Relaxed surfaces of AgNa7Si4O12 (P1)

Miller indices refer to the conventional cell with roughly a = 6.1 Å, b = 6.1 Å, c = 9.6 Å, alpha = 90.0°, beta = 90.0°, gamma = 120.0°. A slab's termination, or an adsorbate's site, needn't be the most stable one. Unless it was free, the lattice is the bulk crystal's, which may come from another functional.

A (100) slab (2 Ag, 14 Na, 24 O and 8 Si atoms), relaxed in r2SCAN with the first 16 atoms held:
48
Lattice="6.0932 0 0 -0.0033 9.6279 0 0 0 23.7096" pbc="T T F"
O 4.767 2.391 10.548
O 1.252 4.728 10.529
O 4.74 7.088 10.529
O 1.33 9.522 10.581
Na 0.952 2.422 10.916
Na 5.065 4.807 10.916
Na 0.924 7.215 10.906
Ag 5.172 0.041 11.04
Na 1.997 0.007 12.738
Na 3.966 2.41 12.696
Na 2.005 4.821 12.689
Na 3.958 7.232 12.67
O 1.701 2.329 13.074
O 4.26 4.723 13.059
O 1.696 7.118 13.063
O 4.213 9.546 13.133
Na 0.964 2.421 7.534
Na 5.053 4.833 7.513
Na 0.959 7.249 7.516
Na 5.065 0.026 7.571
O 4.812 2.323 7.821
O 1.199 4.724 7.805
O 4.814 7.127 7.809
O 1.193 9.558 7.847
O 3.505 4.208 9.138
Si 2.026 4.992 9.148
O 2.492 6.61 9.137
Si 3.978 7.386 9.149
O 3.508 9 9.122
Si 2.055 0.175 9.171
O 2.516 1.793 9.176
Si 3.983 2.596 9.159
Si 0.909 2.607 14.437
O 0.43 4.215 14.433
Si 5.039 4.998 14.434
O 5.511 6.613 14.435
Si 0.905 7.385 14.428
O 0.426 9 14.375
Si 5.078 0.183 14.464
O 5.537 1.798 14.456
O 1.738 2.402 15.802
O 4.225 4.737 15.786
O 1.722 7.133 15.782
O 4.339 9.529 15.858
Ag 2.086 0.116 15.984
Na 1.975 4.848 16.095
Na 3.979 7.245 16.125
Na 4.02 2.452 16.152
